Relaxed point defects in SrIn2O4 (Pnma)

Each is one defect in a periodic cell, named by the atoms that it adds and removes. Nearby atoms may have rearranged, and its site needn't be the most stable one. Unless it was free, the lattice is the bulk crystal's, which may come from another functional.

O in place of one In atom (In23O49Sr12, charge +2, atomic moments summing to 0.8 μB), loosely relaxed in r2SCAN:
84
Lattice="0 -9.8275 0 -9.8495 0 0 0 0 -11.5317" pbc="T T T"
O -3.742 -9.006 -11.417
O -3.73 -5.709 -11.243
O -3.733 -2.475 -11.24
O -0.795 -9.01 -10.668
O -0.786 -5.751 -10.662
O -0.787 -2.451 -10.661
In -5.774 -9.011 -10.384
In -9.151 -7.381 -10.262
In -5.728 -5.727 -10.285
In -5.729 -2.467 -10.278
In -9.157 -0.815 -10.261
In -9.157 -4.101 -10.237
Sr -2.482 -7.381 -9.792
Sr -2.499 -4.102 -9.757
Sr -2.483 -0.815 -9.788
O -7.817 -9.015 -9.601
O -7.798 -5.746 -9.602
O -7.802 -2.451 -9.597
O -5.157 -7.414 -9.062
O -5.175 -4.109 -8.963
O -5.148 -0.782 -9.047
O -0.224 -7.372 -8.27
O -0.203 -4.12 -8.274
O -0.243 -0.826 -8.27
O -2.907 -9.002 -7.688
O -2.901 -5.761 -7.668
O -2.88 -2.493 -7.743
Sr -7.498 -7.374 -7.522
Sr -7.434 -4.106 -7.506
Sr -7.487 -0.843 -7.531
In -4.229 -7.373 -7.134
In -4.191 -0.882 -7.113
In -0.815 -9.008 -7.017
In -0.806 -5.74 -6.988
In -4.22 -4.105 -7.015
In -0.81 -2.495 -7.018
O -5.674 -9.029 -6.834
O -5.649 -5.849 -6.556
O -5.701 -2.427 -6.604
O -8.703 -9.03 -6.004
O -8.668 -5.742 -6.005
O -8.698 -2.46 -6.017
O -1.28 -7.387 -5.526
O -1.215 -4.124 -5.541
O -1.261 -0.861 -5.535
O -3.821 -0.938 -5.029
O -4.167 -4.122 -4.887
O -4.228 -7.562 -4.684
In -9.097 -7.365 -4.548
In -9.069 -4.099 -4.53
In -5.617 -2.352 -4.467
In -9.001 -0.857 -4.52
In -5.719 -5.628 -4.434
O -5.106 -8.517 -4.083
Sr -2.305 -9.081 -3.978
Sr -2.403 -5.738 -3.959
Sr -2.367 -2.563 -3.944
O -7.091 -7.127 -3.756
O -6.993 -4.03 -3.835
O -7.029 -0.973 -3.746
O -9.643 -9.026 -3.289
O -9.703 -5.727 -3.269
O -9.704 -2.474 -3.264
O -4.649 -8.819 -2.78
O -4.676 -5.719 -2.518
O -4.638 -2.417 -2.523
Sr -7.278 -9.006 -2.007
O -2.04 -7.376 -1.921
O -2.05 -4.108 -1.88
O -2.047 -0.806 -1.909
Sr -7.356 -5.717 -1.692
Sr -7.341 -2.455 -1.746
In -0.641 -9.006 -1.274
In -0.679 -5.736 -1.263
In -0.67 -2.459 -1.262
In -4.07 -7.269 -1.165
In -4.127 -4.085 -1.21
In -4.063 -0.9 -1.156
O -9.043 -7.382 -0.872
O -9.043 -0.808 -0.872
O -9.062 -4.096 -0.842
O -6.079 -7.375 -0.296
O -6.069 -0.799 -0.312
O -6.09 -4.086 -0.215

O in place of one In atom (In23O49Sr12, charge -2, atomic moments summing to 0.9 μB), loosely relaxed in r2SCAN:
84
Lattice="0 -9.8275 0 -9.8495 0 0 0 0 -11.5317" pbc="T T T"
O -3.708 -9.01 -11.188
O -3.708 -5.735 -11.239
O -3.708 -2.456 -11.24
O -0.763 -9.011 -10.692
O -0.771 -5.738 -10.645
O -0.771 -2.454 -10.646
In -5.728 -9.01 -10.31
In -9.136 -7.387 -10.261
In -5.7 -5.742 -10.272
In -5.701 -2.45 -10.272
In -9.135 -0.804 -10.262
In -9.151 -4.096 -10.225
Sr -2.484 -7.38 -9.764
Sr -2.501 -4.096 -9.76
Sr -2.485 -0.812 -9.764
O -7.801 -5.739 -9.583
O -7.801 -2.453 -9.582
O -7.796 -9.01 -9.549
O -5.125 -7.376 -8.991
O -5.135 -4.096 -8.996
O -5.126 -0.815 -8.989
O -0.223 -7.38 -8.274
O -0.2 -4.097 -8.264
O -0.222 -0.812 -8.275
O -2.898 -9.011 -7.661
O -2.854 -5.689 -7.74
O -2.854 -2.503 -7.74
Sr -7.469 -7.338 -7.501
Sr -7.435 -4.097 -7.501
Sr -7.47 -0.857 -7.502
In -0.814 -9.011 -6.953
In -4.171 -7.277 -7.038
In -0.793 -5.732 -6.975
In -4.247 -4.096 -7.001
In -0.793 -2.46 -6.976
In -4.172 -0.916 -7.036
O -5.654 -9.011 -6.837
O -5.745 -5.728 -6.646
O -5.745 -2.464 -6.644
O -8.675 -9.012 -6.032
O -8.667 -5.72 -6.018
O -8.667 -2.474 -6.018
O -6.357 -9.001 -5.619
O -1.179 -7.371 -5.526
O -1.192 -4.097 -5.537
O -1.179 -0.823 -5.526
O -4.027 -7.176 -4.991
O -4.026 -1.017 -4.99
O -4.159 -4.097 -4.886
In -9.06 -7.346 -4.503
In -5.627 -5.818 -4.451
In -9.021 -4.098 -4.512
In -9.059 -0.849 -4.503
In -5.626 -2.374 -4.449
Sr -2.776 -9.01 -4.052
Sr -2.396 -5.717 -3.974
Sr -2.396 -2.476 -3.975
O -6.953 -4.097 -3.834
O -7.127 -7.107 -3.689
O -7.127 -1.088 -3.688
O -9.59 -9.012 -3.279
O -9.733 -5.693 -3.262
O -9.733 -2.503 -3.263
O -4.668 -5.736 -2.458
O -4.668 -2.457 -2.456
O -4.597 -9.009 -2.391
Sr -7.072 -9.011 -2.152
O -2.008 -7.369 -1.876
O -2.007 -0.823 -1.876
O -2.039 -4.096 -1.835
Sr -7.319 -5.731 -1.713
Sr -7.319 -2.463 -1.712
In -0.61 -9.01 -1.34
In -0.678 -5.739 -1.262
In -0.678 -2.454 -1.263
In -4.092 -7.378 -1.182
In -4.121 -4.097 -1.198
In -4.092 -0.812 -1.182
O -9.027 -7.359 -0.859
O -9.027 -0.833 -0.86
O -9.05 -4.097 -0.826
O -6.097 -7.365 -0.199
O -6.091 -4.097 -0.18
O -6.097 -0.827 -0.199

O in place of one In atom (In23O49Sr12, charge -4, atomic moments summing to 0.9 μB), loosely relaxed in r2SCAN:
84
Lattice="0 -9.8275 0 -9.8495 0 0 0 0 -11.5317" pbc="T T T"
O -3.64 -5.691 -11.164
O -3.638 -2.503 -11.164
O -3.73 -9.012 -11.092
O -7.887 -9.037 -11.015
O -0.803 -9.015 -10.581
O -0.779 -5.713 -10.52
O -0.781 -2.485 -10.522
In -5.828 -9.011 -10.29
In -9.098 -7.416 -10.168
In -5.671 -5.731 -10.188
In -9.137 -4.101 -10.166
In -5.671 -2.461 -10.191
In -9.11 -0.795 -10.175
Sr -2.493 -7.382 -9.669
Sr -2.478 -4.097 -9.655
Sr -2.5 -0.813 -9.668
O -7.79 -5.73 -9.492
O -7.791 -2.463 -9.493
O -7.801 -8.987 -8.929
O -5.114 -7.372 -8.93
O -5.119 -4.095 -8.919
O -5.12 -0.818 -8.93
O -0.248 -7.357 -8.194
O -0.204 -4.095 -8.179
O -0.237 -0.834 -8.195
O -2.839 -9.01 -7.589
O -2.884 -5.725 -7.613
O -2.883 -2.463 -7.614
Sr -7.445 -4.092 -7.442
Sr -7.396 -7.338 -7.316
Sr -7.399 -0.839 -7.329
In -0.747 -9.01 -6.902
In -4.239 -7.395 -6.942
In -0.806 -5.729 -6.905
In -4.213 -4.094 -6.944
In -0.805 -2.461 -6.905
In -4.242 -0.794 -6.94
O -5.674 -9.007 -6.606
O -5.705 -5.678 -6.54
O -5.706 -2.506 -6.541
O -8.696 -5.692 -5.932
O -8.694 -2.495 -5.934
O -8.635 -9.01 -5.845
O -1.192 -7.364 -5.462
O -1.231 -4.095 -5.465
O -1.192 -0.827 -5.464
O -4.065 -7.246 -4.842
O -4.106 -4.095 -4.806
O -4.066 -0.942 -4.842
In -9.111 -7.343 -4.396
In -5.593 -5.705 -4.377
In -9.04 -4.097 -4.437
In -5.594 -2.483 -4.379
In -9.11 -0.853 -4.398
Sr -5.865 -9.008 -4.16
Sr -2.471 -9.01 -3.904
Sr -2.399 -5.73 -3.887
Sr -2.401 -2.46 -3.89
O -7.126 -7.042 -3.788
O -7.125 -1.148 -3.784
O -6.958 -4.095 -3.746
O -9.813 -9.012 -3.269
O -9.764 -5.683 -3.205
O -9.765 -2.514 -3.209
O -4.653 -5.731 -2.404
O -4.65 -2.465 -2.406
O -4.383 -9.008 -2.345
O -2.008 -7.357 -1.8
O -2.062 -4.099 -1.807
O -2.01 -0.839 -1.803
Sr -7.325 -5.89 -1.629
Sr -7.325 -2.305 -1.631
In -0.481 -9.014 -1.218
In -0.725 -5.713 -1.159
In -0.728 -2.487 -1.163
In -4.069 -7.381 -1.081
In -4.139 -4.097 -1.11
In -4.067 -0.811 -1.087
O -9.164 -7.23 -0.797
O -9.052 -4.098 -0.768
O -9.169 -0.971 -0.807
O -5.972 -7.244 -0.106
O -6.099 -4.098 -0.12
O -5.964 -0.954 -0.113

Sr in place of one O atom (In24O47Sr13, charge +2), loosely relaxed in r2SCAN:
84
Lattice="0 -9.8275 0 -9.8495 0 0 0 0 -11.5317" pbc="T T T"
O -3.693 -5.712 -11.248
O -3.691 -2.478 -11.236
O -3.654 -9.008 -11.021
O -0.794 -9.006 -10.657
O -0.791 -2.458 -10.651
O -0.793 -5.722 -10.65
In -9.193 -7.36 -10.279
In -5.695 -5.713 -10.294
In -5.701 -2.473 -10.289
In -9.188 -0.822 -10.277
In -5.686 -9.006 -10.225
In -9.15 -4.092 -10.24
O -7.82 -9.006 -9.663
Sr -2.493 -7.339 -9.651
O -7.803 -5.724 -9.657
Sr -2.497 -4.094 -9.743
O -7.803 -2.461 -9.651
Sr -2.482 -0.845 -9.642
O -5.129 -7.317 -8.992
O -5.154 -4.096 -8.976
O -5.132 -0.871 -8.994
O -0.194 -7.356 -8.273
O -0.165 -4.095 -8.25
O -0.192 -0.83 -8.272
Sr -7.462 -7.266 -7.747
Sr -7.461 -0.925 -7.729
O -2.89 -9.011 -7.61
O -2.865 -5.728 -7.629
O -2.861 -2.472 -7.637
Sr -7.409 -4.1 -7.487
In -0.793 -9.007 -7.072
In -4.222 -7.358 -6.997
In -0.773 -5.709 -6.98
In -4.216 -4.102 -7.024
In -0.772 -2.479 -6.979
In -4.221 -0.849 -7.008
O -5.75 -9.017 -6.909
O -5.716 -5.773 -6.565
O -5.716 -2.439 -6.578
O -8.652 -9.001 -6.073
O -8.619 -5.759 -5.978
O -8.618 -2.439 -5.983
O -1.15 -7.369 -5.563
O -1.137 -0.816 -5.565
O -1.15 -4.097 -5.506
In -6.817 -8.97 -5.221
O -4.088 -7.412 -4.851
O -4.111 -4.104 -4.878
O -4.051 -0.83 -4.88
In -9.146 -7.259 -4.469
In -9.007 -4.094 -4.531
In -5.571 -2.481 -4.459
In -9.131 -0.923 -4.477
In -5.571 -5.733 -4.443
Sr -2.133 -9.009 -4.163
Sr -2.407 -5.722 -3.978
Sr -2.393 -2.479 -3.981
O -6.97 -7.438 -3.774
O -6.93 -4.097 -3.805
O -6.971 -0.746 -3.818
Sr -4.934 -9.087 -3.387
O -9.586 -9.006 -3.292
O -9.634 -5.671 -3.217
O -9.622 -2.509 -3.219
O -4.7 -5.799 -2.467
O -4.707 -2.346 -2.473
O -1.983 -7.356 -1.965
O -1.982 -0.822 -1.967
O -2.059 -4.084 -1.913
Sr -7.307 -5.721 -1.703
Sr -7.305 -2.454 -1.709
Sr -7.503 -8.997 -1.546
In -0.758 -9.004 -1.264
In -0.695 -5.697 -1.253
In -0.686 -2.48 -1.256
In -4.125 -4.084 -1.24
In -3.993 -7.376 -1.021
In -3.971 -0.809 -0.986
O -9.089 -7.356 -0.873
O -9.084 -0.822 -0.872
O -9.041 -4.09 -0.844
O -6.084 -7.399 -0.221
O -6.075 -4.087 -0.236
O -6.078 -0.777 -0.229

Sr in place of one O atom (In24O47Sr13, charge +4), loosely relaxed in r2SCAN:
84
Lattice="0 -9.8275 0 -9.8495 0 0 0 0 -11.5317" pbc="T T T"
O -3.644 -8.991 -11.392
O -3.686 -5.663 -11.213
O -3.686 -2.667 -11.073
O -0.825 -9.024 -10.674
O -0.805 -5.741 -10.675
O -0.808 -2.443 -10.688
In -5.685 -9.023 -10.347
In -9.206 -7.372 -10.302
In -5.702 -5.725 -10.302
In -9.149 -4.097 -10.268
In -9.184 -0.821 -10.302
In -5.72 -2.542 -10.234
O -7.796 -9.015 -9.757
Sr -2.495 -7.385 -9.684
O -7.798 -5.755 -9.717
Sr -2.441 -4.148 -9.661
O -7.797 -2.443 -9.692
Sr -2.419 -0.847 -9.552
O -5.076 -7.379 -9.101
O -5.041 -0.855 -9.134
O -5.215 -4.156 -8.935
O -0.163 -7.37 -8.283
O -0.145 -4.099 -8.272
O -0.151 -0.826 -8.276
Sr -7.459 -7.305 -7.754
Sr -7.461 -0.906 -7.682
O -2.857 -9.036 -7.595
O -2.87 -5.78 -7.604
O -2.853 -2.489 -7.618
Sr -7.423 -4.128 -7.495
In -0.712 -9.003 -7.053
O -5.747 -9.06 -6.993
In -4.23 -7.414 -7.047
In -0.751 -5.719 -6.991
In -4.223 -4.14 -7.021
In -0.737 -2.482 -6.979
In -4.237 -0.871 -7.048
O -5.695 -5.846 -6.56
O -5.706 -2.466 -6.635
O -8.616 -5.755 -5.974
O -8.592 -2.44 -5.975
O -8.463 -8.966 -5.939
O -1.166 -7.371 -5.587
O -1.094 -0.799 -5.59
O -1.153 -4.103 -5.53
In -6.43 -8.798 -5.124
O -4.143 -4.143 -4.871
O -4.122 -0.863 -4.895
O -4.426 -7.71 -4.793
In -9.125 -7.29 -4.488
In -9.028 -4.088 -4.53
In -5.597 -2.527 -4.518
In -9.049 -0.849 -4.52
In -5.623 -5.768 -4.429
Sr -2.216 -9.003 -4.267
Sr -2.364 -2.484 -4.055
Sr -2.409 -5.73 -4.028
O -6.933 -4.084 -3.787
O -6.878 -0.675 -3.84
O -7.038 -7.37 -3.706
O -9.668 -9.007 -3.282
O -9.608 -2.447 -3.251
O -9.702 -5.685 -3.247
Sr -4.817 -9.637 -2.961
O -4.656 -5.775 -2.498
O -4.637 -2.297 -2.452
O -2.122 -7.405 -2.026
O -2.153 -0.76 -2.013
O -2.067 -4.064 -1.944
Sr -7.354 -5.705 -1.713
Sr -7.317 -2.447 -1.722
Sr -7.593 -8.95 -1.641
In -0.809 -9 -1.288
In -0.721 -5.692 -1.278
In -0.659 -2.485 -1.3
In -4.122 -4.099 -1.241
In -3.993 -7.184 -1.039
O -9.161 -7.349 -0.901
O -9.055 -4.088 -0.867
O -9.124 -0.814 -0.905
In -3.811 -1.093 -0.746
O -6.02 -7.421 -0.359
O -5.925 -0.724 -0.445
O -6.074 -4.079 -0.257

Sr in place of one O atom (In24O47Sr13, charge +3, atomic moments summing to 0.7 μB), loosely relaxed in r2SCAN:
84
Lattice="0 -9.8275 0 -9.8495 0 0 0 0 -11.5317" pbc="T T T"
O -3.638 -9.015 -11.216
O -3.704 -5.708 -11.249
O -3.685 -2.615 -11.076
O -0.808 -8.998 -10.665
O -0.796 -5.718 -10.655
O -0.8 -2.428 -10.664
In -5.696 -9.007 -10.308
In -9.198 -7.351 -10.291
In -5.704 -5.727 -10.292
In -9.18 -0.799 -10.29
In -9.148 -4.076 -10.247
In -5.725 -2.525 -10.223
O -7.807 -9.004 -9.709
Sr -2.503 -7.364 -9.693
O -7.804 -5.724 -9.672
Sr -2.457 -4.14 -9.683
O -7.8 -2.432 -9.659
Sr -2.418 -0.832 -9.558
O -5.095 -0.857 -9.082
O -5.106 -7.36 -9.046
O -5.188 -4.149 -8.939
O -0.175 -7.353 -8.272
O -0.162 -4.082 -8.257
O -0.157 -0.807 -8.263
Sr -7.458 -7.297 -7.746
Sr -7.455 -0.887 -7.663
O -2.865 -9.02 -7.596
O -2.875 -5.77 -7.604
O -2.852 -2.484 -7.637
Sr -7.425 -4.116 -7.474
In -0.728 -8.984 -7.052
In -4.235 -7.404 -7.02
In -0.766 -5.701 -6.98
In -4.212 -4.132 -7.02
In -0.751 -2.466 -6.971
In -4.233 -0.869 -7.041
O -5.747 -9.059 -6.945
O -5.712 -2.469 -6.631
O -5.706 -5.832 -6.544
O -8.477 -8.935 -5.951
O -8.632 -5.739 -5.97
O -8.604 -2.427 -5.97
O -1.175 -7.351 -5.571
O -1.087 -0.782 -5.58
O -1.164 -4.089 -5.514
In -6.52 -8.75 -5.119
O -4.131 -4.133 -4.878
O -4.047 -0.919 -4.926
O -4.402 -7.691 -4.777
In -9.15 -7.256 -4.463
In -9.031 -4.065 -4.521
In -5.587 -2.526 -4.517
In -9.056 -0.837 -4.502
In -5.621 -5.752 -4.418
Sr -2.209 -8.99 -4.246
Sr -2.431 -5.727 -3.982
Sr -2.365 -2.485 -4.011
O -6.907 -0.662 -3.857
O -6.939 -4.058 -3.797
O -7.063 -7.333 -3.69
O -9.664 -8.989 -3.283
O -9.695 -5.645 -3.231
O -9.618 -2.433 -3.237
Sr -4.834 -9.655 -3.07
O -4.689 -5.705 -2.495
O -4.655 -2.285 -2.445
O -2.058 -7.349 -2.003
O -2.144 -0.741 -1.999
O -2.064 -4.038 -1.912
Sr -7.339 -5.682 -1.695
Sr -7.3 -2.425 -1.718
Sr -7.57 -8.928 -1.625
In -0.811 -8.972 -1.28
In -0.717 -5.674 -1.259
In -0.663 -2.456 -1.275
In -4.127 -4.078 -1.225
In -4.046 -7.268 -1.101
O -9.137 -7.324 -0.882
O -9.113 -0.795 -0.891
O -9.048 -4.06 -0.848
In -3.849 -1.01 -0.751
O -5.969 -0.704 -0.408
O -6.085 -7.387 -0.277
O -6.077 -4.057 -0.227

Sr in place of one In atom (In23O48Sr13, charge -1), loosely relaxed in r2SCAN:
84
Lattice="0 -9.8275 0 -9.8495 0 0 0 0 -11.5317" pbc="T T T"
O -3.715 -5.726 -11.288
O -3.715 -2.464 -11.289
O -3.709 -9.01 -11.244
O -0.782 -9.011 -10.675
O -0.79 -5.738 -10.662
O -0.789 -2.456 -10.662
In -5.698 -9.01 -10.284
In -9.156 -7.374 -10.255
In -5.712 -5.726 -10.317
In -5.712 -2.467 -10.317
In -9.156 -0.819 -10.256
In -9.162 -4.097 -10.243
Sr -2.508 -7.371 -9.767
Sr -2.519 -4.095 -9.77
Sr -2.507 -0.822 -9.768
O -7.801 -9.011 -9.619
O -7.807 -5.732 -9.617
O -7.806 -2.461 -9.617
O -5.097 -7.333 -9.071
O -5.096 -0.859 -9.071
O -5.14 -4.096 -9.024
O -0.192 -7.377 -8.268
O -0.214 -4.097 -8.278
O -0.191 -0.815 -8.268
O -2.839 -9.01 -7.709
O -2.874 -5.719 -7.716
O -2.874 -2.472 -7.716
Sr -7.433 -7.362 -7.557
Sr -7.432 -0.831 -7.558
Sr -7.444 -4.096 -7.52
In -4.226 -7.369 -7.076
In -4.226 -0.823 -7.075
In -0.766 -9.011 -6.973
In -0.8 -5.735 -6.992
In -4.241 -4.096 -7.042
In -0.799 -2.458 -6.993
O -5.685 -9.01 -6.922
O -5.738 -5.727 -6.635
O -5.738 -2.464 -6.635
O -8.578 -9.012 -5.964
O -8.668 -5.727 -6.017
O -8.668 -2.466 -6.018
O -1.176 -7.382 -5.528
O -1.201 -4.097 -5.542
O -1.176 -0.811 -5.528
O -4.068 -7.262 -4.965
O -4.068 -0.93 -4.964
O -4.139 -4.096 -4.906
Sr -5.81 -9.01 -4.556
In -9.075 -7.345 -4.51
In -5.614 -5.73 -4.469
In -9.051 -4.097 -4.541
In -5.614 -2.462 -4.47
In -9.075 -0.851 -4.51
Sr -2.496 -9.01 -4.02
Sr -2.406 -5.725 -4.003
Sr -2.407 -2.468 -4.004
O -6.971 -4.096 -3.837
O -7.097 -7.162 -3.707
O -7.096 -1.031 -3.707
O -9.646 -9.011 -3.26
O -9.705 -5.7 -3.26
O -9.705 -2.494 -3.26
O -4.692 -5.731 -2.492
O -4.693 -2.461 -2.491
O -4.638 -9.01 -2.432
O -2.032 -7.369 -1.911
O -2.046 -4.096 -1.896
O -2.03 -0.824 -1.912
Sr -7.315 -9.01 -1.747
Sr -7.34 -5.717 -1.738
Sr -7.34 -2.477 -1.738
In -0.692 -9.011 -1.296
In -0.702 -5.731 -1.276
In -0.7 -2.461 -1.276
In -4.119 -7.374 -1.206
In -4.121 -4.097 -1.225
In -4.117 -0.818 -1.206
O -9.058 -7.371 -0.86
O -9.056 -0.822 -0.861
O -9.069 -4.097 -0.846
O -6.121 -7.373 -0.229
O -6.107 -4.097 -0.231
O -6.119 -0.82 -0.229

In in place of one O atom (In25O47Sr12, charge +1), relaxed in r2SCAN:
84
Lattice="0 -9.8275 0 -9.8495 0 0 0 0 -11.5317" pbc="T T T"
O -3.697 -5.728 -11.25
O -3.681 -9.006 -11.227
O -3.697 -2.462 -11.249
O -0.793 -9.009 -10.649
O -0.791 -5.737 -10.648
O -0.788 -2.45 -10.646
In -5.692 -9.009 -10.27
In -9.171 -7.369 -10.275
In -5.692 -5.726 -10.288
In -5.695 -2.462 -10.286
In -9.165 -0.818 -10.272
In -9.147 -4.094 -10.241
Sr -2.504 -7.361 -9.698
Sr -2.503 -4.092 -9.745
Sr -2.501 -0.825 -9.695
O -7.804 -9.006 -9.645
O -7.793 -5.734 -9.638
O -7.793 -2.456 -9.632
O -5.105 -7.346 -9.021
O -5.144 -4.094 -8.975
O -5.103 -0.842 -9.019
O -0.174 -7.363 -8.278
O -0.199 -4.092 -8.289
O -0.171 -0.823 -8.275
Sr -7.432 -7.3 -7.664
O -2.875 -5.74 -7.651
Sr -7.432 -0.884 -7.654
O -2.861 -9.009 -7.631
O -2.874 -2.444 -7.647
Sr -7.405 -4.093 -7.494
In -0.743 -9.007 -7.064
In -4.225 -7.384 -6.979
In -0.784 -5.704 -7.007
In -4.21 -4.095 -7.01
In -0.783 -2.479 -7.002
In -4.229 -0.801 -6.983
O -5.747 -9.005 -6.862
O -5.688 -5.771 -6.572
O -5.686 -2.419 -6.573
O -8.54 -9.004 -5.982
O -8.656 -5.71 -6.035
O -8.65 -2.475 -6.031
O -1.124 -7.369 -5.591
O -1.117 -0.815 -5.585
O -1.189 -4.093 -5.54
In -6.696 -8.983 -4.967
O -4.14 -4.098 -4.867
O -3.999 -7.403 -4.813
O -3.997 -0.802 -4.813
In -9.136 -7.232 -4.49
In -9.024 -4.096 -4.54
In -9.123 -0.952 -4.488
In -5.606 -5.746 -4.432
In -5.616 -2.464 -4.435
Sr -2.047 -9.003 -4.136
Sr -2.41 -5.708 -3.983
Sr -2.403 -2.487 -3.976
O -7.161 -7.105 -3.768
O -6.955 -4.101 -3.803
O -7.145 -1.077 -3.76
In -4.747 -9.063 -3.394
O -9.578 -9.007 -3.277
O -9.758 -5.654 -3.245
O -9.743 -2.535 -3.244
O -4.681 -5.77 -2.463
O -4.689 -2.432 -2.464
O -2.008 -7.376 -1.922
O -2.07 -4.095 -1.871
O -1.996 -0.824 -1.916
Sr -7.434 -9.006 -1.686
Sr -7.333 -5.71 -1.707
Sr -7.329 -2.476 -1.707
In -0.714 -9.011 -1.254
In -0.709 -5.712 -1.252
In -0.701 -2.477 -1.251
In -4.125 -4.098 -1.206
In -4.04 -7.351 -1.122
In -4.036 -0.846 -1.116
O -9.075 -7.365 -0.87
O -9.068 -0.821 -0.866
O -9.06 -4.095 -0.837
O -6.067 -7.398 -0.254
O -6.08 -4.097 -0.205
O -6.071 -0.795 -0.244

In in place of one O atom (In25O47Sr12, charge +3), loosely relaxed in r2SCAN:
84
Lattice="0 -9.8275 0 -9.8495 0 0 0 0 -11.5317" pbc="T T T"
O -3.705 -5.735 -11.29
O -3.666 -8.979 -11.246
O -3.679 -2.585 -11.148
O -0.801 -9.007 -10.658
O -0.799 -5.723 -10.66
O -0.789 -2.432 -10.655
In -5.7 -9.009 -10.277
In -9.192 -7.357 -10.28
In -5.698 -5.726 -10.318
In -9.162 -0.807 -10.274
In -9.156 -4.082 -10.248
In -5.728 -2.496 -10.247
O -7.804 -8.996 -9.678
Sr -2.504 -7.359 -9.734
O -7.8 -5.728 -9.678
Sr -2.474 -4.125 -9.711
O -7.805 -2.444 -9.628
Sr -2.418 -0.825 -9.58
O -5.107 -7.347 -9.053
O -5.064 -0.844 -9.064
O -5.164 -4.127 -8.985
O -0.168 -7.356 -8.259
O -0.176 -4.074 -8.258
O -0.159 -0.795 -8.244
Sr -7.463 -7.29 -7.697
O -2.865 -9.01 -7.612
O -2.868 -5.74 -7.641
O -2.86 -2.456 -7.618
Sr -7.46 -0.858 -7.628
Sr -7.437 -4.096 -7.513
In -4.227 -7.36 -7.06
In -0.745 -8.978 -7.023
In -0.773 -5.697 -6.988
In -4.221 -4.115 -7.046
In -0.756 -2.453 -6.968
In -4.236 -0.832 -7.049
O -5.74 -9.034 -6.911
O -5.707 -2.448 -6.654
O -5.723 -5.762 -6.587
O -8.648 -5.719 -5.978
O -8.606 -2.413 -5.959
O -8.428 -8.944 -5.887
O -1.181 -7.355 -5.565
O -1.124 -0.766 -5.55
O -1.174 -4.074 -5.515
In -6.353 -8.717 -5.021
O -4.35 -7.545 -4.891
O -4.134 -4.11 -4.89
O -4.126 -0.871 -4.873
In -5.647 -2.579 -4.562
In -9.137 -7.273 -4.483
In -9.047 -4.071 -4.522
In -9.065 -0.812 -4.507
In -5.616 -5.733 -4.445
Sr -2.279 -8.948 -4.166
Sr -2.432 -5.72 -4.006
Sr -2.358 -2.469 -4.01
O -6.958 -4.084 -3.794
O -6.851 -0.713 -3.846
O -7.077 -7.269 -3.726
O -9.65 -8.988 -3.262
O -9.719 -5.667 -3.24
O -9.589 -2.426 -3.236
In -4.876 -0.115 -3.057
O -4.676 -5.751 -2.507
O -4.702 -2.309 -2.499
O -2.087 -7.391 -1.976
O -2.068 -4.058 -1.934
O -2.053 -0.825 -1.914
Sr -7.357 -5.695 -1.708
Sr -7.321 -2.442 -1.704
Sr -7.486 -8.943 -1.631
In -0.755 -8.997 -1.271
In -0.734 -5.702 -1.264
In -0.662 -2.462 -1.268
In -4.089 -7.344 -1.173
In -4.115 -4.113 -1.218
O -9.125 -7.341 -0.88
O -9.064 -4.077 -0.853
O -9.071 -0.8 -0.872
In -3.882 -0.948 -0.795
O -6.067 -7.4 -0.282
O -6.074 -4.074 -0.253
O -6.013 -0.813 -0.25

In in place of one O atom (In25O47Sr12, charge +5), loosely relaxed in r2SCAN:
84
Lattice="0 -9.8275 0 -9.8495 0 0 0 0 -11.5317" pbc="T T T"
O -3.644 -8.927 -11.343
O -3.719 -5.725 -11.332
O -3.713 -2.591 -11.057
O -0.793 -8.995 -10.675
O -0.775 -5.703 -10.657
O -0.796 -2.391 -10.684
In -5.702 -8.997 -10.447
In -5.707 -5.747 -10.365
In -9.165 -7.343 -10.281
In -9.143 -4.06 -10.264
In -9.162 -0.785 -10.303
In -5.689 -2.584 -10.13
Sr -2.468 -7.34 -9.874
O -7.766 -9.002 -9.751
O -7.789 -5.719 -9.675
Sr -2.43 -4.129 -9.718
O -7.773 -2.412 -9.667
Sr -2.366 -0.802 -9.515
O -5.106 -0.796 -9.151
O -5.148 -7.392 -9.141
O -5.19 -4.236 -8.912
O -0.139 -7.366 -8.252
O -0.16 -4.053 -8.277
O -0.133 -0.771 -8.25
Sr -7.446 -7.316 -7.679
O -2.855 -5.761 -7.711
O -2.868 -9.025 -7.616
O -2.861 -2.451 -7.639
Sr -7.447 -0.808 -7.645
Sr -7.465 -4.103 -7.535
In -4.191 -7.395 -7.294
In -0.744 -8.963 -7.005
In -0.769 -5.698 -7.02
In -4.16 -4.14 -7.049
In -0.734 -2.436 -6.984
In -4.23 -0.851 -7.045
O -5.71 -2.461 -6.766
O -5.606 -8.974 -6.741
O -5.554 -6.031 -6.403
O -8.643 -5.705 -6.002
O -8.584 -2.397 -5.971
O -8.411 -8.933 -5.874
O -1.281 -7.339 -5.561
O -1.193 -4.071 -5.563
O -1.145 -0.759 -5.574
In -6.37 -8.726 -4.89
O -4.179 -4.109 -4.938
O -4.183 -0.935 -4.866
In -5.707 -2.571 -4.688
In -9.189 -7.243 -4.513
In -9.079 -4.047 -4.548
In -9.093 -0.8 -4.52
In -5.719 -5.614 -4.362
Sr -2.313 -8.999 -4.104
Sr -2.381 -5.645 -3.966
Sr -2.379 -2.474 -4.045
O -7.135 -7.162 -3.773
O -7.003 -3.999 -3.803
O -6.9 -0.737 -3.827
O -9.672 -8.957 -3.286
O -4.662 -8.351 -3.32
O -9.739 -5.629 -3.255
O -9.631 -2.411 -3.265
In -4.992 -0.465 -2.911
O -4.652 -5.648 -2.569
O -4.608 -2.433 -2.52
O -2.071 -7.34 -1.98
O -2.068 -0.765 -1.992
O -2.057 -4.016 -1.904
Sr -7.535 -8.849 -1.745
Sr -7.395 -5.647 -1.684
Sr -7.334 -2.424 -1.698
In -0.747 -8.944 -1.282
In -4.12 -7.307 -1.309
In -0.737 -5.669 -1.258
In -0.636 -2.437 -1.297
In -4.102 -4.099 -1.191
O -9.133 -7.296 -0.882
O -9.058 -4.045 -0.857
O -9.055 -0.765 -0.905
O -5.808 -0.562 -0.792
In -3.67 -0.971 -0.69
O -6.071 -7.355 -0.363
O -6.069 -4.022 -0.216
